Relaxed crystal structures

BiFe2SbO8 (P2), relaxed in r2SCAN+U:
{"group": "P2", "cell": {"a": 4.678, "b": 5.663, "c": 5.151, "beta": 90.32}, "sites": [["Bi", "1a", 0, 0.18, 0], ["Sb", "1b", 0, 0.8326, 0.5], ["Fe", "1c", 0.5, 0.6665, 0], ["Fe", "1d", 0.5, 0.3506, 0.5], ["O", "2e", 0.2301, 0.8869, 0.1784], ["O", "2e", 0.2335, 0.1068, 0.6587], ["O", "2e", 0.2852, 0.4024, 0.1769], ["O", "2e", 0.2628, 0.6133, 0.672]]}

BiFe2SbO8 (Imm2), relaxed in r2SCAN+U:
{"group": "Imm2", "cell": {"a": 6.635, "b": 6.686, "c": 6.284}, "sites": [["Fe", "2a", 0, 0, 0], ["Bi", "2a", 0, 0, 0.5162], ["Fe", "2b", 0, 0.5, 0.2479], ["Sb", "2b", 0, 0.5, 0.7652], ["O", "4d", 0, 0.3065, 0.0021], ["O", "4d", 0, 0.315, 0.515], ["O", "4c", 0.2019, 0, 0.7678], ["O", "4c", 0.1971, 0, 0.2527]]}

BiFe2TaO8 (Imm2), relaxed in r2SCAN+U:
{"group": "Imm2", "cell": {"a": 6.668, "b": 6.723, "c": 6.234}, "sites": [["Fe", "2a", 0, 0, 0], ["Bi", "2a", 0, 0, 0.5112], ["Fe", "2b", 0, 0.5, 0.2553], ["Ta", "2b", 0, 0.5, 0.7717], ["O", "4d", 0, 0.3055, -0.0029], ["O", "4d", 0, 0.3129, 0.5127], ["O", "4c", 0.2025, 0, 0.7653], ["O", "4c", 0.199, 0, 0.2492]]}

Sr2BiFeO6 (P21/m), relaxed in r2SCAN+U:
{"group": "P2_1/m", "cell": {"a": 5.734, "b": 8.157, "c": 5.707, "beta": 89.93}, "sites": [["Sr", "2e", 0.0243, 0.25, 1.0013], ["Sr", "2e", 0.5431, 0.25, 0.5124], ["Bi", "2b", 0.5, 0, 0], ["Fe", "2c", 0, 0, 0.5], ["O", "2e", 0.4834, 0.25, 0.0805], ["O", "2e", 0.9872, 0.25, 0.4424], ["O", "4f", 0.2811, 0.0362, 0.7137], ["O", "4f", 0.2128, 0.9622, 0.2176]]}
